Relaxed structures: amorphous Zr66La19Hf15 oxide

A learned potential made each cell by melting and quenching, and DFT then relaxed it at 0 K.

A cell of the glass, with its volume free (Hf5La6O65Zr23), relaxed in r2SCAN+rVV10:
99
Lattice="10.912 0 0 0 10.912 0 0 0 10.912" pbc="T T T"
O 6.469 1.724 0.14
Zr 5.132 9.196 0.06
O 4.116 3.567 0.336
O 1.181 3.647 0.415
O 9.621 6.614 0.407
O 1.05 0.368 0.5
Zr 2.549 7.269 0.563
Hf 10.81 2.144 0.654
O 9.485 3.903 0.682
Zr 5.345 5.29 0.656
O 3.136 9.28 1.039
O 3.547 1.161 1.078
O 9.02 1.206 1.24
O 7.269 5.637 1.202
Zr 0.095 5.355 1.449
O 6.11 9.461 1.787
O 4.161 6.296 1.994
Zr 7.192 2.027 2.063
La 7.786 7.677 2.093
O 5.821 3.8 2.231
O 1.611 6.516 2.221
Hf 4.004 2.708 2.312
Zr 2.272 10.888 2.304
O 9.57 9.141 2.438
O 2.389 3.988 2.64
O 0.441 1.37 2.698
O 5.508 1.334 2.875
O 9.801 6.299 2.939
Zr 9.715 0.069 2.966
O 10.691 3.876 3.069
O 7.77 0.489 3.45
O 3.802 10.028 3.449
O 1.264 9.653 3.549
O 2.812 1.569 3.659
O 7.922 3.256 3.723
Hf 3.115 5.642 3.7
Zr 5.773 10.257 3.798
Zr 1.273 2.88 4.035
O 4.212 3.711 4.233
Zr 9.3 4.787 4.209
O 7.102 8.643 4.204
Zr 6.139 4.327 4.312
O 7.54 5.918 4.325
La 10.368 8.206 4.549
O 4.97 6.071 4.707
O 2.207 7.09 4.809
Zr 2.774 9.1 4.99
O 9.988 10.752 4.953
O 1.931 4.549 5.184
O 4.816 8.787 5.448
O 5.646 0.497 5.512
O 10.382 6.051 5.568
Zr 6.374 7.337 5.583
La 7.944 1.315 5.868
O 1.123 2.05 5.942
O 6.116 3.139 5.927
La 3.792 2.22 6.11
O 0.95 8.995 6.098
O 9.411 3.866 6.159
O 2.887 10.807 6.216
Zr 0.659 0.063 6.527
O 8.372 7.74 6.514
Zr 1.415 5.985 6.603
O 7.019 5.457 6.957
Hf 9.043 5.862 7.217
O 9.93 1.062 7.294
O 2.953 6.902 7.412
O 7.493 10.441 7.38
La 5.042 10.245 7.486
O 5.879 7.867 7.658
Zr 10.376 2.96 7.815
Zr 6.296 3.766 7.92
O 10.868 6.819 7.907
O 1.197 4.315 7.956
O 7.92 2.503 8.092
O 5.234 1.857 8.193
O 4.358 4.6 8.154
Zr 7.798 8.654 8.33
O 1.151 10.569 8.418
Zr 4.451 6.692 8.643
O 9.431 4.542 8.764
O 8.44 6.797 9.071
O 2.732 2.315 9.28
O 9.407 9.281 9.38
La 8.28 0.737 9.561
O 3.538 8.324 9.613
O 10.335 2.029 9.671
Zr 2.332 4.195 9.728
Zr 10.514 7.568 9.73
O 6.595 9.74 9.678
O 6.515 4.584 9.847
O 4.111 10.753 9.765
Zr 2.087 10.204 10.039
Zr 4.511 1.808 10.158
O 3.572 5.807 10.336
Hf 8.39 5.146 10.463
O 1.07 6.05 10.537
O 5.664 7.266 10.689
O 1.047 8.574 10.671

A cell of the glass, with its volume free (Hf5La6O63Zr22), relaxed in r2SCAN+rVV10:
96
Lattice="10.9282 0 0 0 10.9282 0 0 0 10.9282" pbc="T T T"
O 0.574 5.058 0.02
La 5.933 0.219 0.055
Zr 4.304 3.671 0.446
O 3.345 10.859 0.46
O 2.534 2.332 0.819
La 7.768 3.233 0.858
O 10.031 7.678 0.857
Zr 0.656 3.252 1.045
O 7.809 0.852 1.091
O 3.237 5.368 1.155
Zr 3.448 8.892 1.243
O 10.361 10.216 1.165
O 1.742 7.545 1.389
O 9.872 2.401 1.57
O 6.805 6.994 1.587
O 5.776 4.35 1.823
Zr 8.711 6.48 1.838
O 5.325 9.643 1.815
O 4.779 1.969 1.985
Zr 9.293 0.589 2.428
Zr 2.977 1.027 2.524
Zr 0.124 8.723 2.469
O 1.082 4.526 2.572
O 2.106 9.93 2.59
O 8.716 4.758 2.763
O 1.143 1.851 2.898
Zr 2.363 6.115 2.873
O 4.032 7.596 2.889
Hf 5.555 6.116 2.988
O 9.617 7.511 3.363
O 7.297 2.455 3.485
O 7.577 10.565 3.501
O 3.969 4.973 3.605
Hf 5.274 3.122 3.668
Zr 5.904 9.419 3.787
O 10.536 10.22 3.839
O 1.303 7.745 3.927
O 3.322 2.401 4.112
O 4.057 10.492 4.148
O 9.432 1.588 4.394
Zr 1.37 3.391 4.361
O 6.403 4.787 4.406
O 6.307 7.466 4.407
Zr 8.492 3.802 4.606
Hf 2.558 9.176 4.616
O 1.711 5.422 4.783
O 10.458 4.067 4.934
Hf 7.449 0.922 5.17
O 5.618 1.847 5.212
La 10.45 6.489 5.36
Zr 10.744 0.488 5.596
O 6.283 10.189 5.673
O 1.25 2.023 5.846
O 3.522 7.965 5.817
O 8.388 5.531 5.859
O 1.6 10.243 5.966
Zr 6.513 6.175 6.165
La 3.671 1.215 6.339
O 7.9 2.657 6.379
O 4.637 5.488 6.423
Hf 2.709 6.145 6.35
O 8.929 10.884 6.438
O 1.076 7.283 6.787
O 2.461 4.108 7.007
O 6.506 7.725 7.44
O 10.702 1.395 7.604
O 4.858 2.763 7.719
Zr 6.087 9.714 7.712
O 4.199 10.174 7.724
Zr 1.016 3.027 8.007
O 6.851 0.706 8.08
Zr 6.822 2.917 8.115
O 10.695 4.612 8.147
O 6.544 4.942 8.055
La 2.355 8.765 8.165
Zr 4.281 4.594 8.312
Zr 8.964 0.847 8.4
O 3.066 6.402 8.38
O 2.496 1.486 8.453
O 9.078 7.532 9.223
O 8.375 2.536 9.375
Zr 10.18 5.857 9.608
O 0.758 7.338 9.627
O 0.985 10.087 9.626
O 8.958 10.277 9.589
O 2.82 4.08 9.732
O 6.199 9.238 9.688
La 6.676 6.95 9.821
O 0.506 2.31 10.058
O 4.938 5.358 10.146
Zr 1.911 0.87 10.154
Zr 10.273 8.959 10.224
O 5.736 2.689 10.304
Zr 2.402 6.188 10.401
O 3.5 8.019 10.403
O 8.578 5.409 10.892

A cell of the glass, with its volume free (Hf5La8O66Zr22), relaxed in r2SCAN+rVV10:
101
Lattice="11.1172 0 0 0 11.1172 0 0 0 11.1172" pbc="T T T"
O 2.504 3.842 0.114
O 10.045 10.741 0.057
O 2.486 1.023 0.247
O 10.42 5.098 0.421
Zr 7.021 2.67 0.593
Zr 3.054 5.681 0.588
O 1.348 9.905 0.643
La 0.098 7.861 0.675
Zr 0.524 0.807 0.95
O 7.779 4.48 1.232
O 8.594 1.979 1.577
O 5.693 8.033 1.571
La 4.298 0.649 1.937
O 4.661 5.332 1.867
O 6.407 10.648 1.939
O 0.642 2.62 1.992
O 1.926 6.615 1.973
La 8.633 10.811 1.961
Zr 6.694 6.232 2.068
O 5.692 2.623 2.164
O 8.843 6.592 2.231
La 9.781 4.121 2.463
O 10.355 8.802 2.806
O 10.792 0.353 2.851
O 3.929 9.643 2.944
Zr 5.846 9.248 3.315
O 3.169 2.663 3.403
Zr 4.743 3.933 3.426
O 6.663 4.814 3.601
O 2.002 0.238 3.723
O 6.928 7.503 3.67
Zr 1.289 2.119 3.823
Hf 8.938 7.699 3.948
Zr 2.102 6.73 3.986
O 8.02 9.666 4.132
O 1.883 8.707 4.234
Zr 0.264 9.979 4.189
O 5.24 0.165 4.266
O 10.521 3.049 4.33
O 0.367 6.025 4.354
O 3.386 5.262 4.61
Zr 3.392 10.25 4.884
O 8.806 6.095 5.165
O 5.467 3.277 5.332
O 4.748 8.824 5.319
O 7.967 1.122 5.494
O 10.21 8.683 5.522
O 10.282 0.046 5.626
Zr 7.101 5.005 5.588
Hf 5.909 1.26 5.827
Zr 9.843 2.058 5.896
O 5.917 6.47 5.912
O 1.052 2.111 5.967
Hf 8.418 10.222 6.042
O 1.676 10.324 6.222
O 3.822 0.869 6.282
O 8.581 3.665 6.35
La 10.69 6.046 6.577
O 7.767 8.411 6.834
O 6.452 10.557 6.794
La 3.694 4.273 6.855
O 1.495 7.645 6.855
Zr 5.67 8.12 7
Zr 2.066 0.993 7.344
Zr 0.37 9.263 7.487
O 6.562 4.681 7.632
O 6.305 2.008 7.719
O 1.61 5.265 7.821
O 4.263 6.382 7.784
O 9.819 2.123 7.958
O 10.27 7.732 8.142
O 9.288 10.24 8.093
Zr 7.901 3.179 8.31
O 2.221 2.73 8.439
Zr 2.477 6.975 8.566
O 0.686 11.109 8.601
O 4.677 8.99 8.674
O 6.691 7.285 8.803
Zr 8.458 8.414 8.833
O 9.373 4.793 8.948
O 3.475 0.563 8.979
La 5.907 0.129 9.09
O 4.338 4.078 9.244
O 1.655 8.792 9.166
Hf 5.722 5.504 9.289
Hf 9.86 0.684 9.444
La 0.507 4.113 9.691
O 8.023 1.559 9.869
O 7.065 4.055 10.034
Zr 3.471 2.438 10.073
O 7.232 9.524 10.13
Zr 2.647 10.241 10.225
O 4.182 6.739 10.343
O 1.564 6.334 10.355
O 11.041 1.945 10.488
O 9.221 7.494 10.532
Zr 5.628 8.326 10.65
Zr 8.661 5.556 10.709
O 5.268 1.764 10.818
O 6.675 6.392 11.051
O 4.388 9.949 11.102

A cell of the glass, with its volume free (Hf5La6O65Zr23), relaxed in r2SCAN+rVV10:
99
Lattice="11.0195 0 0 0 11.0195 0 0 0 11.0195" pbc="T T T"
Zr 9.482 0.694 0.119
O 0.941 4.426 0.12
Zr 7.003 9.897 0.07
O 3.259 8.09 0.185
O 5.133 10.631 0.283
O 10.876 2.249 0.575
O 9.427 9.602 0.582
O 7.44 0.823 0.716
O 9.906 6.424 0.761
La 1.283 6.543 0.868
Zr 1.844 2.745 1.113
Zr 3.141 10.189 1.182
Zr 5.513 1.475 1.258
O 3.276 1.237 1.488
O 4.94 6.73 1.765
O 7.527 6.185 1.91
O 7.148 9.206 1.948
O 8.866 4.086 1.97
O 1.406 9.528 1.98
O 9.818 0.713 2.177
O 5.394 3.583 2.195
O 2.564 4.267 2.25
O 0.021 7.491 2.815
Zr 9.93 2.598 2.895
Hf 4.252 5.188 2.908
Zr 9.507 6.129 2.864
Zr 6.401 7.685 2.929
O 3.818 9.192 2.886
O 5.383 0.498 2.957
La 9.769 9.6 2.955
O 1.052 2.361 3.134
Zr 7.166 4.107 3.096
O 7.861 2.193 3.304
O 10.922 4.716 3.284
O 2.584 6.472 3.546
Zr 1.827 8.411 3.69
O 8.352 7.822 3.912
O 5.929 5.776 4.004
Hf 1.628 4.365 4.201
O 8.49 5.113 4.447
Hf 4.517 10.395 4.404
O 0.683 10.189 4.495
O 3.677 4.464 4.744
O 5.863 8.741 4.657
O 3.062 0.697 4.823
Zr 1.006 1.13 4.861
O 10.007 1.898 4.855
O 6.515 3.369 5.099
Zr 7.587 1.463 5.211
O 0.573 7.86 5.366
O 3.014 8.969 5.374
O 8.551 10.588 5.367
O 5.825 0.532 5.558
O 1.732 2.898 5.647
Zr 7.53 8.904 5.744
La 4.334 2.469 5.949
Zr 7.098 5.169 5.983
O 1.173 5.296 5.985
La 3.416 6.619 6.36
Hf 1.236 9.443 6.506
O 8.087 7.121 6.581
O 0.77 0.477 6.84
O 5.674 6.304 6.858
La 10.455 6.675 7.039
O 7.803 1.967 7.156
Zr 1.467 3.849 7.479
O 6.683 9.141 7.523
O 8.1 4.64 7.57
La 9.558 0.589 7.741
O 1.819 7.742 7.654
O 10.442 9.149 7.652
O 5.515 3.428 7.845
O 3.009 2.21 7.891
O 2.598 10.217 7.908
O 3.101 4.823 7.982
Zr 6.695 7.341 8.311
O 0.061 4.958 8.505
O 0.371 2.406 8.586
O 4.438 7.635 8.847
Hf 1.802 0.842 8.907
Zr 7.293 3.276 8.863
O 8.787 7.355 9.26
Zr 2.664 8.682 9.273
Zr 4.1 3.497 9.378
O 8.357 10.379 9.55
O 8.946 2.074 9.634
O 6.333 5.594 9.723
Zr 10.081 8.954 9.732
O 10.937 10.994 9.699
Zr 10.466 3.678 9.994
O 0.8 8.026 10.073
O 8.593 4.443 10.176
O 2.586 2.325 10.271
O 2.438 10.511 10.334
O 5.719 2.675 10.365
O 6.61 7.907 10.547
O 3.713 5.041 10.726
Zr 4.765 6.697 10.709
Zr 8.112 6.218 10.9

A cell of the glass, with its volume free (Hf6La6O65Zr22), relaxed in r2SCAN+rVV10:
99
Lattice="10.8731 0 0 0 10.8731 0 0 0 10.8731" pbc="T T T"
O 7.453 10.814 0.032
Zr 5.699 9.618 0.229
O 10.076 9.875 0.184
O 1.507 0.788 0.544
O 6.929 3.892 0.499
La 9.292 3.997 0.505
Hf 3.58 6.713 0.457
Zr 9.743 7.673 0.702
Hf 3.406 1.361 1.031
O 3.81 10.266 0.954
O 5.165 7.816 1.248
O 4.462 5.131 1.418
Hf 10.579 0.512 1.458
O 10.173 5.829 1.662
La 6.926 1.742 1.822
O 4.777 2.714 1.94
O 2.422 7.454 1.871
O 8.052 7.97 1.904
La 6.664 5.951 2.121
O 9.461 2.059 2.264
O 10.775 8.23 2.362
O 6.157 10.238 2.366
O 2.066 4.856 2.498
O 2.559 2.077 2.736
Zr 0.802 6.267 2.971
O 9.213 10.534 3.034
O 0.981 10.677 2.955
O 7.498 3.975 3.104
La 3.974 8.802 3.12
Zr 3.62 3.924 3.235
Zr 7.526 9.171 3.413
O 6.092 7.758 3.943
O 5.158 5.098 3.985
Hf 10.71 9.326 4.085
O 3.938 0.037 4.187
O 7.158 1.615 4.224
Zr 2.09 0.926 4.268
Hf 9.228 1.563 4.312
O 0.311 2.059 4.521
O 0.11 5.058 4.553
O 0.753 7.578 4.631
O 4.836 2.535 4.87
Zr 6.693 3.677 4.914
O 9.021 8.452 4.889
O 2.561 3.778 5.08
O 3.498 7.407 5.069
O 7.214 10.21 5.223
Zr 5.527 0.483 5.368
O 1.325 9.955 5.448
O 8.999 3.228 5.522
O 7.177 5.603 5.502
Zr 5.331 6.565 5.5
O 9.816 0.048 5.62
Zr 0.679 3.608 5.848
La 9.379 6.295 5.963
O 2.149 1.516 6.243
Zr 1.899 7.928 6.329
O 5.082 9.505 6.31
O 4.657 4.754 6.494
Zr 3.742 2.903 6.678
Zr 8.451 9.633 6.743
O 6.893 2.636 6.894
Zr 0.646 0.317 7.083
O 4.736 1.158 7.128
O 10.575 4.749 7.281
O 0.207 7.385 7.341
O 2.483 6.336 7.473
O 8.084 7.817 7.501
O 10.591 2.117 7.562
Zr 8.71 3.267 7.613
O 5.287 6.988 7.599
O 2.535 9.259 7.763
O 2.162 3.621 7.9
O 7.471 0 8.029
O 8.063 5.052 8.149
Zr 4.625 9.006 8.141
O 10.029 10.136 8.163
Zr 4.084 5.414 8.352
Zr 6.021 1.488 8.711
O 4.827 3.378 8.734
Zr 0.853 5.895 8.732
O 1.565 0.654 8.831
Zr 7.161 6.678 8.993
O 8.015 2.207 9.268
O 4.976 10.591 9.308
Zr 8.923 0.307 9.611
Zr 1.249 2.516 9.564
O 6.345 8.46 9.584
O 0.118 4.224 9.843
O 2.671 5.539 9.91
O 5.399 5.72 9.932
O 3.63 8.169 9.913
La 1.716 9.504 10.092
O 0.389 7.35 10.152
O 10.188 1.683 10.585
O 2.94 2.862 10.64
O 8.358 6.442 10.6
O 5.358 1.7 10.722
Hf 5.012 3.766 10.838

A cell of the glass, with its volume free (Hf5La6O65Zr23), relaxed in r2SCAN+rVV10:
99
Lattice="10.868 0 0 0 10.868 0 0 0 10.868" pbc="T T T"
O 0.264 2.547 0.024
O 1.71 7.783 0.009
Zr 5.483 7.583 0.065
O 9.099 8.949 0.102
Zr 8.107 10.637 0.123
O 1.741 4.751 0.248
O 4.803 3.291 0.853
Zr 8.007 5.686 1.038
O 4.155 8.996 1.025
La 10.731 7.886 1.392
O 9.375 0.589 1.465
Zr 3.506 4.808 1.503
Zr 6.577 2.402 1.712
La 0.804 1.27 1.822
O 6.423 6.995 1.769
O 6.873 0.161 1.959
O 10.045 5.014 1.989
O 0.853 9.809 2.179
O 7.173 4.28 2.306
O 3.145 0.707 2.527
O 2.102 6.138 2.455
O 2.41 3.442 2.721
Zr 4.216 9.887 2.818
O 4.502 5.697 3.081
Zr 8.569 0.046 3.253
O 5.447 2.329 3.305
O 8.336 6.323 3.294
O 9.285 8.997 3.346
Zr 0.773 4.921 3.361
O 8.037 2.137 3.481
O 10.704 3.1 3.552
O 2.814 8.81 3.642
Hf 3.574 2.17 3.84
Zr 8.706 4.111 3.826
Zr 6.295 6.467 3.777
O 5.594 8.596 3.806
O 0.454 7.454 3.903
O 10.519 0.507 4.037
Hf 0.682 9.52 4.093
Zr 3.026 6.842 4.253
O 4.463 0.344 4.848
O 10.127 5.356 4.889
Zr 9.453 7.387 4.857
O 6.946 4.737 5.017
O 2.133 5.073 4.977
O 7.602 10.66 5.203
O 2.132 1.883 5.295
Zr 10.825 2.124 5.369
O 4.774 6.576 5.536
O 7.406 7.514 5.45
La 6.476 2.076 5.61
O 4.34 3.221 5.621
Zr 6.274 9.174 5.625
O 9.124 3.226 5.749
O 10.098 9.237 5.738
O 1.736 10.112 5.724
O 2.356 7.575 6.018
Zr 3.206 0.442 6.58
Hf 2.734 3.883 6.586
O 0.746 3.549 6.678
O 4.575 9.276 6.805
O 10.533 0.862 6.868
O 10.317 6.996 6.874
Zr 6.426 5.287 6.978
Zr 10.162 4.921 7.084
Zr 0.865 8.79 7.15
Hf 8.925 10.598 7.16
Hf 3.898 7.351 7.341
O 7.808 1.423 7.352
O 5.089 0.835 7.541
O 8.261 5.448 7.641
O 7.26 9.433 7.565
O 2.767 2.22 7.889
O 3.347 5.327 7.925
O 5.875 6.922 7.859
O 6.273 3.546 8.098
O 2.186 10.303 8.183
O 10.173 9.413 8.325
O 2.093 7.763 8.439
O 9.808 3.381 8.676
Zr 5.47 9.998 8.664
O 0.496 5.358 8.843
La 0.576 1.286 8.982
Zr 7.98 2.59 9.036
La 8.536 7.613 8.957
O 4.325 8.374 9.242
O 8.98 0.683 9.363
La 4.545 2.35 9.494
Zr 2.194 6.152 9.722
O 4.255 0.103 9.964
O 6.624 9.261 10.207
Zr 2.672 9.509 10.184
O 6.995 6.393 10.284
O 6.755 1.648 10.488
Zr 10.464 4.354 10.489
O 1.482 0.079 10.716
O 9.62 6.317 10.71
O 8.372 3.876 10.817
O 4.05 6.057 10.799
